Relaxed structures from a DFT study of SiH2F adsorbed on Si-terminated CoSi2(111)

They can include metastable forms and reference structures, such as a clean host or a free molecule. Learned potentials proposed many of the starting structures, and made any amorphous part.

A slab (Co36FH2Si73), relaxed in rev-vdW-DF2 with the first 54 atoms held:
112
Lattice="11.3475 0 0 -5.6737 9.8272 0 0 0 27.5" pbc="T T F"
Si 0 2.184 6
Si 3.783 2.184 6
Si 7.565 2.184 6
Si -1.891 5.46 6
Si 1.891 5.46 6
Si 5.674 5.46 6
Si -3.782 8.735 6
Si 0 8.735 6
Si 3.783 8.735 6
Co 1.891 1.092 6.772
Co 5.674 1.092 6.772
Co 9.456 1.092 6.772
Co 0 4.368 6.772
Co 3.783 4.368 6.772
Co 7.565 4.368 6.772
Co -1.891 7.643 6.772
Co 1.891 7.643 6.772
Co 5.674 7.643 6.772
Si 0 0 7.544
Si 3.783 0 7.544
Si 7.565 0 7.544
Si -1.891 3.276 7.544
Si 1.891 3.276 7.544
Si 5.674 3.276 7.544
Si -3.783 6.552 7.544
Si 0 6.552 7.544
Si 3.783 6.552 7.544
Si 1.891 1.092 9.088
Si 5.674 1.092 9.088
Si 9.456 1.092 9.088
Si 0 4.368 9.088
Si 3.783 4.368 9.088
Si 7.565 4.368 9.088
Si -1.891 7.643 9.088
Si 1.891 7.643 9.088
Si 5.674 7.643 9.088
Co 0 0 9.861
Co 3.783 0 9.861
Co 7.565 0 9.861
Co -1.891 3.276 9.861
Co 1.891 3.276 9.861
Co 5.674 3.276 9.861
Co -3.783 6.552 9.861
Co 0 6.552 9.861
Co 3.783 6.552 9.861
Si 0 2.184 10.633
Si 3.783 2.184 10.633
Si 7.565 2.184 10.633
Si -1.891 5.46 10.633
Si 1.891 5.46 10.633
Si 5.674 5.46 10.633
Si -3.782 8.735 10.633
Si 0 8.735 10.633
Si 3.783 8.735 10.633
Si 1.917 3.25 12.196
Si -1.859 3.253 12.193
Si 5.715 3.251 12.197
Si -3.748 6.532 12.189
Si 0.033 6.532 12.189
Si 3.816 6.54 12.196
Si -5.641 9.808 12.192
Si -1.858 9.807 12.188
Si 1.926 9.809 12.192
Co 0.019 2.159 12.949
Co 3.814 2.163 12.934
Co -1.86 5.441 12.932
Co 1.922 5.441 12.932
Co 5.706 5.441 12.933
Co -3.751 8.718 12.93
Co 0.031 8.717 12.931
Co 3.813 8.73 12.946
Co 7.606 2.159 12.951
Si 1.916 1.076 13.714
Si 5.701 1.075 13.715
Si 0.025 4.351 13.711
Si 3.808 4.351 13.708
Si 7.593 4.352 13.712
Si -1.865 7.628 13.703
Si 1.917 7.629 13.709
Si 5.7 7.63 13.709
Si 9.482 1.075 13.769
Si 1.915 5.444 15.249
Si -1.865 5.459 15.24
Si -3.744 8.712 15.239
Si 0.012 8.712 15.239
Si 0.013 2.159 15.266
Si 3.809 2.165 15.252
Si 7.602 2.159 15.267
Si 5.702 5.444 15.251
Si 3.808 8.73 15.265
Co 1.912 1.077 16.018
Co 5.702 1.076 16.02
Co 0.023 4.347 16.013
Co 7.591 4.347 16.014
Co 3.807 4.353 16.01
Co -1.867 7.628 16.009
Co 1.916 7.63 16.008
Co 5.698 7.63 16.008
Co 9.48 1.068 16.18
Si -1.871 3.314 16.677
Si 1.917 3.267 16.689
Si 5.685 3.268 16.694
Si -3.763 6.54 16.701
Si 0.02 6.539 16.701
Si 3.801 6.536 16.69
Si -5.611 9.788 16.684
Si -1.873 9.811 16.706
Si 1.869 9.787 16.684
Si 9.472 1.171 18.532
H -0.66 1.841 19.105
H 8.261 1.853 19.1
F 3.79 9.513 19.22

A slab (Co36FH2Si73), relaxed in rev-vdW-DF2 with the first 54 atoms held:
112
Lattice="11.3475 0 0 -5.6737 9.8272 0 0 0 27.5" pbc="T T F"
Si 0 2.184 6
Si 3.783 2.184 6
Si 7.565 2.184 6
Si -1.891 5.46 6
Si 1.891 5.46 6
Si 5.674 5.46 6
Si -3.782 8.735 6
Si 0 8.735 6
Si 3.783 8.735 6
Co 1.891 1.092 6.772
Co 5.674 1.092 6.772
Co 9.456 1.092 6.772
Co 0 4.368 6.772
Co 3.783 4.368 6.772
Co 7.565 4.368 6.772
Co -1.891 7.643 6.772
Co 1.891 7.643 6.772
Co 5.674 7.643 6.772
Si 0 0 7.544
Si 3.783 0 7.544
Si 7.565 0 7.544
Si -1.891 3.276 7.544
Si 1.891 3.276 7.544
Si 5.674 3.276 7.544
Si -3.783 6.552 7.544
Si 0 6.552 7.544
Si 3.783 6.552 7.544
Si 1.891 1.092 9.088
Si 5.674 1.092 9.088
Si 9.456 1.092 9.088
Si 0 4.368 9.088
Si 3.783 4.368 9.088
Si 7.565 4.368 9.088
Si -1.891 7.643 9.088
Si 1.891 7.643 9.088
Si 5.674 7.643 9.088
Co 0 0 9.861
Co 3.783 0 9.861
Co 7.565 0 9.861
Co -1.891 3.276 9.861
Co 1.891 3.276 9.861
Co 5.674 3.276 9.861
Co -3.783 6.552 9.861
Co 0 6.552 9.861
Co 3.783 6.552 9.861
Si 0 2.184 10.633
Si 3.783 2.184 10.633
Si 7.565 2.184 10.633
Si -1.891 5.46 10.633
Si 1.891 5.46 10.633
Si 5.674 5.46 10.633
Si -3.782 8.735 10.633
Si 0 8.735 10.633
Si 3.783 8.735 10.633
Si 5.714 3.25 12.194
Si -1.862 3.257 12.19
Si 1.912 3.255 12.197
Si -3.758 6.535 12.187
Si 0.029 6.536 12.188
Si 3.811 6.548 12.196
Si -5.649 9.815 12.183
Si -1.864 9.814 12.187
Si 1.923 9.813 12.192
Co 3.813 2.17 12.933
Co -1.867 5.447 12.93
Co 1.918 5.447 12.938
Co 5.699 5.437 12.927
Co -3.76 8.722 12.929
Co 0.025 8.722 12.932
Co 0.014 2.164 12.956
Co 7.605 2.161 12.951
Co 3.809 8.738 12.961
Si 1.911 1.077 13.698
Si 5.699 1.079 13.714
Si 0.018 4.358 13.706
Si 3.803 4.355 13.709
Si 7.588 4.355 13.71
Si -1.868 7.632 13.697
Si 1.913 7.637 13.71
Si 5.696 7.631 13.693
Si 9.483 1.08 13.773
Si 3.804 2.17 15.245
Si 5.689 5.44 15.237
Si -1.875 5.466 15.234
Si -3.735 8.706 15.23
Si 0.012 8.723 15.24
Si 0.016 2.173 15.273
Si 7.599 2.168 15.265
Si 1.907 5.452 15.256
Si 3.809 8.745 15.285
Co 1.907 1.074 15.992
Co 5.698 1.088 16.02
Co 0.01 4.361 16.007
Co 3.797 4.353 16.015
Co 7.576 4.357 16.015
Co -1.867 7.633 16.008
Co 1.914 7.643 16.012
Co 5.697 7.62 15.981
Co 9.489 1.097 16.202
Si -1.895 3.342 16.68
Si 1.903 3.265 16.677
Si 5.678 3.274 16.695
Si -3.767 6.543 16.68
Si 0.018 6.548 16.699
Si 3.798 6.539 16.675
Si -5.587 9.746 16.715
Si -1.874 9.821 16.687
Si 1.86 9.802 16.681
Si 9.956 1.07 18.359
H 5.634 9.809 18.375
H -0.624 2.079 19.151
F 9.034 0.305 19.443

A slab (Co36FH2Si73), relaxed in rev-vdW-DF2 with the first 54 atoms held:
112
Lattice="11.3475 0 0 -5.6737 9.8272 0 0 0 27.5" pbc="T T F"
Si 0 2.184 6
Si 3.783 2.184 6
Si 7.565 2.184 6
Si -1.891 5.46 6
Si 1.891 5.46 6
Si 5.674 5.46 6
Si -3.782 8.735 6
Si 0 8.735 6
Si 3.783 8.735 6
Co 1.891 1.092 6.772
Co 5.674 1.092 6.772
Co 9.456 1.092 6.772
Co 0 4.368 6.772
Co 3.783 4.368 6.772
Co 7.565 4.368 6.772
Co -1.891 7.643 6.772
Co 1.891 7.643 6.772
Co 5.674 7.643 6.772
Si 0 0 7.544
Si 3.783 0 7.544
Si 7.565 0 7.544
Si -1.891 3.276 7.544
Si 1.891 3.276 7.544
Si 5.674 3.276 7.544
Si -3.783 6.552 7.544
Si 0 6.552 7.544
Si 3.783 6.552 7.544
Si 1.891 1.092 9.088
Si 5.674 1.092 9.088
Si 9.456 1.092 9.088
Si 0 4.368 9.088
Si 3.783 4.368 9.088
Si 7.565 4.368 9.088
Si -1.891 7.643 9.088
Si 1.891 7.643 9.088
Si 5.674 7.643 9.088
Co 0 0 9.861
Co 3.783 0 9.861
Co 7.565 0 9.861
Co -1.891 3.276 9.861
Co 1.891 3.276 9.861
Co 5.674 3.276 9.861
Co -3.783 6.552 9.861
Co 0 6.552 9.861
Co 3.783 6.552 9.861
Si 0 2.184 10.633
Si 3.783 2.184 10.633
Si 7.565 2.184 10.633
Si -1.891 5.46 10.633
Si 1.891 5.46 10.633
Si 5.674 5.46 10.633
Si -3.782 8.735 10.633
Si 0 8.735 10.633
Si 3.783 8.735 10.633
Si -1.865 3.257 12.192
Si 1.906 3.255 12.196
Si 5.713 3.255 12.194
Si -3.761 6.536 12.187
Si 0.025 6.535 12.188
Si 3.808 6.546 12.197
Si -5.653 9.814 12.183
Si -1.867 9.816 12.187
Si 1.919 9.813 12.191
Co 3.811 2.175 12.927
Co -1.871 5.447 12.931
Co 1.913 5.445 12.938
Co 5.698 5.442 12.933
Co -3.763 8.724 12.929
Co 0.02 8.723 12.93
Co 0.008 2.162 12.961
Co 7.601 2.162 12.951
Co 3.803 8.735 12.957
Si 1.91 1.08 13.694
Si 5.693 1.081 13.71
Si 0.014 4.354 13.71
Si 3.801 4.358 13.709
Si 7.585 4.354 13.713
Si -1.873 7.631 13.697
Si 1.906 7.635 13.707
Si 5.694 7.636 13.697
Si 9.477 1.077 13.774
Si 3.801 2.183 15.238
Si -1.878 5.458 15.24
Si 5.692 5.45 15.245
Si -3.737 8.71 15.23
Si -0.001 8.721 15.235
Si 0.001 2.159 15.284
Si 7.591 2.165 15.264
Si 1.902 5.452 15.257
Si 3.796 8.73 15.274
Co 1.917 1.086 15.983
Co 5.684 1.091 16.015
Co 0.007 4.351 16.012
Co 3.797 4.365 16.015
Co 7.576 4.351 16.02
Co -1.874 7.63 16.008
Co 1.898 7.641 16.008
Co 5.693 7.641 15.991
Co 9.463 1.065 16.202
Si -1.889 3.319 16.68
Si 1.905 3.271 16.676
Si 5.673 3.275 16.695
Si -3.772 6.542 16.686
Si 0.008 6.54 16.699
Si 3.794 6.549 16.677
Si -5.566 9.794 16.715
Si -1.881 9.82 16.681
Si 1.828 9.801 16.68
H -0.016 0.041 18.379
Si 9.727 0.689 18.362
H 3.541 9.369 19.171
F 9.953 1.879 19.434

A slab (Co36FH2Si73), relaxed in rev-vdW-DF2 with the first 54 atoms held:
112
Lattice="11.3475 0 0 -5.6737 9.8272 0 0 0 27.5" pbc="T T F"
Si 0 2.184 6
Si 3.783 2.184 6
Si 7.565 2.184 6
Si -1.891 5.46 6
Si 1.891 5.46 6
Si 5.674 5.46 6
Si -3.782 8.735 6
Si 0 8.735 6
Si 3.783 8.735 6
Co 1.891 1.092 6.772
Co 5.674 1.092 6.772
Co 9.456 1.092 6.772
Co 0 4.368 6.772
Co 3.783 4.368 6.772
Co 7.565 4.368 6.772
Co -1.891 7.643 6.772
Co 1.891 7.643 6.772
Co 5.674 7.643 6.772
Si 0 0 7.544
Si 3.783 0 7.544
Si 7.565 0 7.544
Si -1.891 3.276 7.544
Si 1.891 3.276 7.544
Si 5.674 3.276 7.544
Si -3.783 6.552 7.544
Si 0 6.552 7.544
Si 3.783 6.552 7.544
Si 1.891 1.092 9.088
Si 5.674 1.092 9.088
Si 9.456 1.092 9.088
Si 0 4.368 9.088
Si 3.783 4.368 9.088
Si 7.565 4.368 9.088
Si -1.891 7.643 9.088
Si 1.891 7.643 9.088
Si 5.674 7.643 9.088
Co 0 0 9.861
Co 3.783 0 9.861
Co 7.565 0 9.861
Co -1.891 3.276 9.861
Co 1.891 3.276 9.861
Co 5.674 3.276 9.861
Co -3.783 6.552 9.861
Co 0 6.552 9.861
Co 3.783 6.552 9.861
Si 0 2.184 10.633
Si 3.783 2.184 10.633
Si 7.565 2.184 10.633
Si -1.891 5.46 10.633
Si 1.891 5.46 10.633
Si 5.674 5.46 10.633
Si -3.782 8.735 10.633
Si 0 8.735 10.633
Si 3.783 8.735 10.633
Si -1.855 3.258 12.193
Si 1.923 3.257 12.193
Si 5.708 3.257 12.188
Si -3.749 6.534 12.194
Si 0.033 6.533 12.19
Si 3.814 6.532 12.192
Si -5.643 9.809 12.178
Si -1.86 9.808 12.194
Si 1.925 9.805 12.193
Co 0.031 2.168 12.949
Co 3.819 2.171 12.929
Co 7.592 2.168 12.928
Co -1.858 5.444 12.945
Co 1.919 5.443 12.944
Co 5.703 5.437 12.929
Co -3.754 8.719 12.948
Co 0.028 8.717 12.944
Co 3.811 8.716 12.95
Si 1.923 1.082 13.695
Si 5.699 1.078 13.709
Si 9.476 1.08 13.694
Si 0.024 4.354 13.716
Si 3.807 4.354 13.711
Si 7.59 4.353 13.707
Si -1.867 7.629 13.714
Si 1.913 7.628 13.713
Si 5.698 7.624 13.696
Si 3.822 2.178 15.241
Si 7.582 2.175 15.242
Si 5.699 5.435 15.241
Si 0.028 2.164 15.271
Si -1.866 5.444 15.263
Si 1.919 5.443 15.262
Si -3.761 8.727 15.272
Si 0.025 8.724 15.262
Si 3.804 8.718 15.271
Co 1.942 1.095 15.981
Co 5.7 1.085 16.015
Co 9.464 1.086 15.979
Co 0.024 4.35 16.024
Co 3.813 4.354 16.016
Co 7.584 4.351 16.01
Co -1.872 7.633 16.02
Co 1.912 7.629 16.021
Co 5.696 7.611 15.982
Si 3.808 -0.001 16.678
Si -1.883 3.265 16.676
Si 1.923 3.268 16.679
Si 5.694 3.267 16.704
Si -3.769 6.533 16.674
Si 0.015 6.54 16.688
Si 3.804 6.535 16.681
Si -5.655 9.816 16.664
Si 1.907 9.822 16.681
Si 0.379 0.181 18.971
H 0.404 1.622 19.363
H -4.035 9.302 19.35
F 4.839 9.306 19.781
